Relaxed structures: amorphous Al64Zr36 oxynitride with 46% N

A learned potential made each cell by melting and quenching, and DFT then relaxed it at 0 K.

A cell of the glass, with its volume free (Al26N26O30Zr15), relaxed in r2SCAN+rVV10:
97
Lattice="10.5342 0 0 0 10.5342 0 0 0 10.5342" pbc="T T T"
Zr 8.2 2.436 0.058
Zr 2.646 1.576 0.362
N 4.917 5.605 0.376
N 7.959 5.9 0.438
Al 2.568 8.545 0.49
O 0.778 8.525 0.584
N 10.069 0.809 0.709
N 8.7 8.654 0.702
Al 0.609 4.568 0.916
Al 5.646 0.033 0.989
N 2.288 3.855 1.128
O 2.749 7.008 1.344
Zr 7.033 7.667 1.341
N 9.613 3.562 1.401
Al 10.117 9.619 1.422
O 6.919 3.546 1.691
Al 8.228 4.739 1.908
N 0.195 6.104 1.936
O 2.769 9.65 1.915
O 5.184 1.237 2.216
O 5.943 9.299 2.2
O 1.856 1.599 2.416
Zr 4.193 6.055 2.41
Zr 10.25 1.954 2.49
Al 6.52 2.22 2.752
O 6.192 6.252 2.847
O 8.214 1.522 2.884
Zr 1.422 7.641 2.861
Al 2.363 3.319 3.084
O 7.877 8.114 3.318
N 10.465 9.253 3.287
Zr 3.419 0.342 3.563
O 3.207 4.834 3.593
O 8.571 5.319 3.583
Al 10.416 5.282 3.61
N 3.33 7.407 3.829
N 0.619 3.599 3.9
Al 6.441 9.209 3.881
O 3.637 2.376 4.047
Al 7.348 6.571 4.222
O 6.486 2.2 4.5
O 0.976 6.361 4.564
Al 9.047 8.686 4.588
O 10.128 1.231 4.658
Al 8.18 1.441 4.717
N 4.913 9.923 4.745
Al 0.528 10.249 4.775
O 7.726 10.159 4.874
Al 2.724 5.976 5.041
O 6.093 7.706 5.036
Al 4.355 8.111 5.14
N 2.184 0.188 5.255
Al 0.006 2.888 5.475
O 8.521 7.154 5.521
Zr 4.865 2.895 5.66
O 8.79 2.802 5.806
O 10.106 9.269 5.918
O 3.282 4.533 6.064
N 5.996 4.51 6.306
N 3.626 7.02 6.483
Zr 6.063 10.227 6.501
O 0.795 3.565 7.043
N 6.329 1.624 7.081
Al 4.648 5.552 7.222
Zr 2.596 0.509 7.312
N 3.708 2.227 7.324
Zr 7.488 3.453 7.316
Al 2.573 3.687 7.445
Zr 7.831 6.886 7.437
O 7.192 8.97 7.617
Al 10.333 8.97 7.646
N 4.287 9.78 7.565
O 8.845 5.046 7.651
Al 3.025 8.174 7.731
O 1.537 9.066 7.716
Al 10.19 4.145 8.41
N 6.012 6.2 8.446
O 9.663 10.358 8.515
O 3.264 4.872 8.596
N 9.366 7.677 8.575
Zr 5.359 1.819 9.036
N 9.396 2.613 8.97
N 1.689 1.282 9.135
N 6.722 3.393 9.337
Al 4.639 9.425 9.337
Al 10.445 1.135 9.412
N 3.449 8.017 9.499
Zr 7.946 9.568 9.5
O 0.302 5.139 9.745
Al 4.969 7.016 9.733
Al 6.507 5.084 10.006
O 4.066 2.866 10.139
N 6.069 8.52 10.192
N 4.248 0.307 10.33
N 6.953 0.722 10.287
Al 3.498 4.504 10.358
Zr 9.833 6.949 10.495

A cell of the glass, with its volume free (Al26N26O30Zr15), relaxed in r2SCAN+rVV10:
97
Lattice="10.6091 0 0 0 10.6091 0 0 0 10.6091" pbc="T T T"
Zr 5.016 3.861 0.144
Zr 0.732 7.463 0.322
O 7.973 8.472 0.499
O 0.647 5.484 0.831
N 9.348 3.766 0.912
O 6.557 4.698 0.861
Al 8.68 2.034 1.001
N 3.461 4.999 1.138
Al 3.988 0.643 1.233
Al 4.057 6.843 1.276
N 2.079 0.269 1.44
Al 9.384 9.39 1.524
N 4.408 2.41 1.693
N 2.462 7.784 1.652
N 9.636 0.667 1.887
Al 7.174 7.751 1.87
O 1.352 3.034 2.024
Al 0.098 4.342 2.149
Al 0.782 1.315 2.227
O 7.365 2.014 2.186
O 5.48 7.424 2.32
Al 3.036 3.583 2.382
O 10.38 8.083 2.417
Zr 7.807 4.54 2.48
Al 2.708 9.41 2.524
O 4.268 10.233 2.704
N 8.069 6.486 2.844
O 7.945 9.156 2.818
Al 5.791 2.332 2.928
Al 1.283 7.452 3.178
Zr 8 0.45 3.632
N 9.595 3.942 3.618
O 1.108 5.729 3.581
N 6.223 3.888 3.827
O 0.777 1.253 3.972
Al 5.543 7.339 4.155
N 1.94 8.901 4.179
N 6.133 1.1 4.304
N 3.101 3.673 4.275
Zr 8.702 7.645 4.462
Al 4.669 10.545 4.457
Al 10.302 2.505 4.605
Al 4.722 4.53 4.653
N 4.211 6.231 4.673
Al 1.667 0.005 4.929
Al 1.832 4.862 4.988
N 5.023 8.868 5.063
N 8.802 1.596 5.158
N 3.27 0.709 5.281
Al 9.647 4.84 5.266
O 6.961 7.175 5.262
O 8.339 9.566 5.344
Zr 6.98 2.714 5.612
Al 3.349 2.42 5.676
N 0.464 3.717 5.831
Zr 3.347 7.717 5.796
N 9.766 6.564 5.928
O 8.06 4.399 5.973
O 4.953 3.313 6.167
O 0.575 0.25 6.325
O 1.987 5.988 6.362
Zr 9.045 0.214 6.794
Zr 6.174 8.728 6.861
O 1.903 8.449 7.125
O 2.788 2.979 7.311
O 7.431 1.829 7.452
Zr 0.536 6.953 7.488
N 4.572 7.595 7.548
Zr 7.922 5.476 7.742
O 10.138 8.999 7.742
Al 1.108 9.889 7.691
Zr 0.745 3.011 7.769
N 5.08 10.218 7.778
Al 4.503 3.664 7.919
O 7.356 7.43 8.102
O 7.729 9.994 8.201
O 10.04 1.463 8.264
N 6.071 4.864 8.252
N 9.298 4.034 8.472
Al 8.562 2.422 8.7
Al 4.947 6.277 8.748
N 2.145 10.387 9.044
Zr 6.065 0.694 9.14
O 3.751 4.848 9.123
Zr 3.891 9.168 9.071
O 4.991 2.469 9.166
Zr 8.755 8.427 9.229
N 9.823 6.588 9.28
O 1.133 4.116 9.415
O 1.946 6.831 9.454
Al 10.043 4.744 10.044
O 7.85 1.664 10.099
Al 2.324 5.191 10.195
O 4.685 7.227 10.247
Al 1.215 10.397 10.523
N 4.863 10.382 10.485
N 10.404 9.279 10.554

A cell of the glass, with its volume free (Al27N25O31Zr14), relaxed in r2SCAN+rVV10:
97
Lattice="10.4479 0 0 0 10.4479 0 0 0 10.4479" pbc="T T T"
Al 2.391 8.464 0.036
Al 1.329 4.08 0.186
Al 9.787 6.836 0.263
O 6.542 10.029 0.37
N 7.819 2.274 0.483
O 10.173 3.378 0.505
N 5.216 5.841 0.453
Al 7.801 8.899 0.8
Zr 9.679 1.336 1.036
Al 2.378 1.393 0.96
Al 6.96 5.974 1.062
Zr 4.579 10.077 1.171
N 2.17 5.277 1.342
O 3.474 8.191 1.423
O 9.076 9.866 1.669
Al 3.948 5.512 1.802
O 4.444 3.737 1.895
N 7.33 7.607 2.029
Al 7.423 2.898 2.148
N 10.013 6.741 2.131
N 0.978 1.561 2.211
N 3.48 0.899 2.42
N 7.326 4.696 2.389
Al 1.13 5.833 2.728
O 1.329 9.189 2.748
Al 4.429 2.365 2.932
Al 8.952 5.395 2.99
Zr 9.894 8.591 3.036
O 6.181 1.965 3.087
N 8.818 2.03 3.138
O 0.048 4.499 3.216
N 5.14 9.392 3.27
Al 1.894 0.317 3.422
N 4.315 6.232 3.504
Zr 3.282 8.118 3.463
Al 6.65 8.414 3.526
Zr 0.173 2.618 3.852
Zr 6.106 5.382 4.178
N 1.655 6.716 4.312
O 7.989 9.486 4.325
Al 4.448 0.22 4.454
Zr 7.501 1.131 4.482
O 3.958 2.027 4.621
O 8.383 5.413 4.656
O 2.915 9.831 4.693
O 0.92 0.94 4.825
O 6.553 7.257 4.927
O 10.198 8.583 5.037
O 5.813 0.494 5.579
Zr 3.121 5.803 5.581
O 7.581 2.722 5.71
N 5.143 4.478 5.709
O 10.139 3.464 5.828
Al 8.581 4.207 5.881
Al 0.58 7.28 5.918
Al 3.855 3.102 6.027
N 2.28 4.009 6.016
O 4.179 7.793 6.076
Al 8.715 8.993 6.09
Al 0.807 0.319 6.468
Al 5.856 7.67 6.481
N 9.478 0.047 6.897
O 6.997 8.959 6.905
N 1.963 6.88 7.044
N 9.485 7.544 7.195
O 7.814 4.91 7.265
Al 5.992 10.429 7.28
Zr 6.309 3.182 7.442
Al 3.111 8.48 7.375
O 1.51 1.613 7.498
Zr 0.923 3.511 7.458
O 1.676 9.554 7.463
N 4.393 2.458 7.669
O 4.357 9.901 7.753
O 5.93 6.858 8.08
N 6.999 1.174 8.23
Al 8.858 1.202 8.188
O 9.285 2.923 8.394
Zr 8 6.614 8.387
Zr 3.2 1.023 8.7
Zr 10.193 8.962 8.711
Al 1.963 6.294 8.787
O 3.504 5.224 8.878
O 0.883 4.877 9.021
O 3.44 7.777 9.108
O 6.318 3.798 9.29
Al 4.682 6.478 9.305
O 9.741 0.423 9.591
N 8.659 8.154 9.82
Al 8.684 3.698 9.95
N 0.914 7.538 9.885
Al 6.562 1.237 10.034
N 2.412 2.696 10.079
Zr 4.422 3.597 10.107
N 8.441 5.552 10.192
N 4.783 1.483 10.372
N 2.63 10.263 10.403

A cell of the glass, with its volume free (Al26N26O30Zr15), relaxed in r2SCAN+rVV10:
97
Lattice="10.4832 0 0 0 10.4832 0 0 0 10.4832" pbc="T T T"
Al 6.792 3.219 0.238
O 6.726 6.68 0.267
N 0.093 1.17 0.386
Zr 1.991 7.55 0.443
O 3.943 8.49 0.435
O 8.567 3.623 0.635
N 0.002 7.436 0.698
Zr 9.878 5.365 0.755
O 3.327 5.805 0.772
Zr 9.981 9.597 0.842
Al 4.189 1.365 0.882
Zr 6.067 8.476 1.084
N 1.575 9.538 1.417
Al 6.997 0.496 1.554
Zr 1.079 2.632 1.747
N 6.032 4.211 1.687
N 5.148 0.023 1.761
Al 6.881 5.794 1.866
N 7.902 9.308 1.881
O 3.067 1.982 2.134
N 0.493 4.457 2.346
Al 4.008 6.065 2.376
N 8.631 6.054 2.416
Zr 3.192 9.427 2.411
N 5.602 7.021 2.723
O 2.747 7.396 2.691
O 7.365 1.603 2.838
Al 6.534 3.196 3.137
O 0.19 1.599 3.353
Al 9.554 4.719 3.465
Zr 8.665 7.969 3.45
O 3.432 5.129 3.715
O 2.563 0.126 3.959
Al 3.761 1.547 3.991
O 5.081 2.73 4.048
N 8.093 3.759 4.03
O 0.089 7.721 4.009
Zr 8.769 1.504 4.35
Zr 1.751 6.285 4.373
Al 5.756 6.919 4.607
Al 1.212 1.198 4.824
N 9.116 9.938 4.795
O 0.152 4.987 4.894
N 7.579 6.976 4.938
N 2.47 2.561 5.091
Al 7.487 5.043 5.127
O 4.68 0.334 5.171
O 5.713 5.174 5.211
Zr 4.009 3.968 5.469
Al 0.268 8.779 5.511
N 2.028 7.863 5.731
O 10.39 2.204 5.823
Al 1.122 3.795 5.841
O 4.875 7.881 5.765
O 7.472 1.728 5.905
Zr 3.175 9.549 6.011
O 1.185 10.314 6.016
N 2.529 5.225 6.09
Al 5.953 0.841 6.31
Al 8.476 9.713 6.523
Al 8.212 6.869 6.673
N 8.16 4.97 6.799
N 9.55 8.107 6.854
N 6.741 9.868 7.185
N 5.236 2.241 7.282
Zr 2.915 6.762 7.438
Al 5.64 8.378 7.39
Al 10.062 1.659 7.511
O 0.634 4.204 7.524
Zr 7.126 3.243 7.558
O 9.105 0.255 7.822
N 3.85 8.938 7.845
O 6.923 7.207 7.868
Al 9.487 4.575 8.023
O 1.149 1.699 8.361
N 8.984 2.835 8.445
O 4.527 6.327 8.53
Al 4.193 2.162 8.778
Al 1.51 3.422 8.843
N 3.247 3.725 8.79
O 1.586 6.848 8.926
Zr 10.124 7.816 8.856
Al 7.527 10.286 9.011
N 6.517 4.353 9.208
N 9.165 5.948 9.184
Al 7.278 6.04 9.173
O 0.983 9.335 9.434
Al 4.196 9.59 9.507
Al 1.487 0.525 9.691
O 8.735 9.078 9.702
O 5.991 9.401 9.672
N 3.357 0.738 9.777
Zr 4.502 4.824 9.868
Al 9.138 2.189 10.202
N 7.511 1.244 10.374
O 5.059 2.563 10.391
O 0.729 3.798 10.354

A cell of the glass, with its volume free (Al26N26O30Zr15), relaxed in r2SCAN+rVV10:
97
Lattice="10.4853 0 0 0 10.4853 0 0 0 10.4853" pbc="T T T"
N 8.486 5.976 0.063
N 3.592 3.884 0.154
O 3.881 7.039 0.253
N 8.983 8.747 0.325
O 0.337 0.145 0.458
N 4.834 1.031 0.574
N 0.255 3.112 0.638
N 7.656 1.176 1.025
Al 5.015 4.954 0.982
N 6.437 8.595 1
Zr 1.893 7.293 1.151
Al 7.959 7.473 1.197
O 3.575 9.312 1.179
Al 4.199 2.535 1.277
Zr 9.861 4.805 1.288
Al 4.826 7.844 1.573
Al 9.893 9.66 1.686
Al 6.842 10.175 1.981
N 5.636 3.44 2.165
Al 7.29 2.523 2.252
N 0.934 5.702 2.323
N 5.626 6.193 2.28
N 0.644 8.438 2.429
Al 3.814 0.081 2.452
O 3.268 1.809 2.591
N 8.552 3.855 2.681
O 8.73 6.823 2.741
O 3.46 7.564 2.893
O 8.261 9.487 2.855
O 10.374 0.48 3.158
O 5.46 10.259 3.222
Zr 7.249 5.322 3.352
Al 0.051 6.969 3.44
Al 4.269 6.188 3.633
O 7.529 1.64 3.841
Al 1.542 4.7 3.801
Al 0.852 9.601 3.847
Al 4.803 3.552 3.897
N 3.347 4.644 3.856
N 2.627 10.169 4.001
Zr 9.579 2.003 4.289
O 1.021 3.019 4.322
Zr 2.613 1.697 4.61
Zr 8.253 8.411 4.571
O 6.041 4.497 4.803
O 0.396 5.726 4.768
O 4.967 7.066 5.021
N 10.258 8.406 5.012
N 4.586 2.174 5.116
Zr 6.277 0.743 5.242
N 7.801 6.432 5.155
Zr 3.762 8.759 5.151
N 9.91 0.951 5.94
N 7.341 9.55 5.991
O 9.408 3.516 6.093
Zr 9.363 5.525 6.229
O 2.369 8.1 6.26
Zr 6.121 5.883 6.425
N 4.706 10.031 6.453
O 2.264 1.31 6.606
Al 0.698 7.97 6.603
Al 5.24 2.763 6.759
N 6.886 1.966 6.854
Zr 0.508 2.362 7.298
O 4.913 4.377 7.312
Zr 8.964 10.221 7.333
N 0.189 6.45 7.55
Al 6.12 9.017 7.486
Al 3.565 0.551 7.569
Al 8.021 3.231 7.575
N 7.732 5.111 7.599
O 5.39 7.353 7.744
O 0.147 9.091 7.891
O 4.359 2.092 8.21
N 7.946 8.352 8.282
N 1.792 3.692 8.404
Al 1.498 5.57 8.447
O 3.223 5.818 8.446
O 9.448 2.869 8.547
Al 3.661 3.93 8.61
O 0.322 0.891 8.651
O 2.835 10.235 9.008
O 8.135 0.439 9.082
Al 4.547 6.664 9.143
N 5.702 9.896 9.084
Zr 9.524 7.481 9.239
O 7.131 3.288 9.435
Al 7.349 5.059 9.418
Al 1.08 9.892 9.398
Zr 6.292 1.429 9.63
O 5.721 5.536 9.896
Al 7.386 9.265 9.856
O 1.139 8.201 10.018
O 1.093 5.613 10.218
Al 4.2 10.068 10.166
Zr 9.587 1.644 10.296
Al 1.712 3.861 10.331

A cell of the glass, with its volume free (Al26N26O30Zr15), relaxed in r2SCAN+rVV10:
97
Lattice="10.5829 0 0 0 10.5829 0 0 0 10.5829" pbc="T T T"
Al 2.34 8.28 0.063
O 2.71 1.408 0.244
N 5.331 2.452 0.173
N 10.542 0.938 0.405
O 5.437 4.963 0.569
N 8.1 5.485 0.702
Zr 7.052 3.488 0.911
N 6.064 7.594 0.909
O 8.942 8.802 1.004
Al 4.323 1.313 1.113
Al 1.568 0.588 1.329
O 2.034 9.509 1.317
O 5.103 10.277 1.333
Al 2.054 5.341 1.444
N 2.713 7.064 1.368
O 9.067 3.224 1.774
Al 9.918 1.708 2.035
Al 9.368 4.979 1.984
Zr 4.653 6.345 2.001
O 0.545 4.938 2.224
Zr 7.815 7.639 2.207
N 3.254 4.6 2.655
O 6.517 2.98 2.756
Al 2.537 8.464 2.759
N 4.063 1.679 2.87
N 0.948 1.086 2.961
O 8.758 0.946 3.129
Al 5.253 10.197 3.147
N 8.739 6.018 3.415
O 5.765 5.598 3.549
N 6.439 8.696 3.476
Zr 4.581 3.556 3.711
O 3.576 9.765 3.684
O 3.812 7.339 3.754
Al 7.398 1.909 3.855
N 1.093 8.443 3.922
O 8.925 8.742 4.076
Zr 10.458 10.188 4.133
Zr 1.493 4.208 4.161
Zr 2.727 1.06 4.275
N 6.281 0.583 4.447
O 0.066 3.015 4.811
Al 8.01 5.01 4.817
Al 7.532 9.721 4.78
Zr 10.167 7.055 4.865
Zr 5.732 7.314 4.865
N 3.017 2.992 5.065
N 1.387 5.923 5.134
N 7.798 3.152 5.219
Zr 2.519 7.525 5.423
O 1.21 0.136 5.607
Al 9.407 2.333 5.746
N 9.069 0.328 5.788
O 9.382 5.438 5.994
N 6.874 5.998 6.016
Al 5.651 0.365 6.159
O 5.125 3.9 6.183
N 6.469 9.206 6.436
N 3.859 0.671 6.546
N 4.379 7.079 6.455
N 10.388 8.186 6.616
Al 6.735 3.27 6.823
Al 3.702 2.678 6.879
Al 5.28 5.549 6.947
Al 10.222 9.944 7.03
Al 2.236 10.492 7.045
O 6.704 1.438 7.24
Al 8.245 5.773 7.272
N 2.481 8.695 7.272
Al 8.288 0.75 7.448
O 9.318 2.206 7.546
Zr 4.483 8.741 7.769
Al 0.992 7.736 7.969
Al 7.499 8.596 7.959
N 0.847 0.238 8.238
N 2.478 3.191 8.247
N 7.568 4.329 8.159
O 1.327 6.092 8.157
O 4.998 2.675 8.253
N 8.74 9.896 8.436
O 8.241 7.043 8.458
O 5.024 5.453 8.69
Al 8.848 3.28 8.89
Al 1.385 4.589 8.872
O 6.107 8.086 8.98
Al 6.054 1.597 9.259
Zr 1.182 1.852 9.326
O 5.684 10.477 9.283
O 10.517 3.639 9.376
Zr 4.161 3.866 9.712
O 0.827 8.319 9.691
O 3.785 8.702 9.772
O 7.761 2.199 9.85
Zr 6.725 6.255 9.928
Zr 9.931 9.71 10.142
O 2.302 4.636 10.434
Al 5.415 9.14 10.508
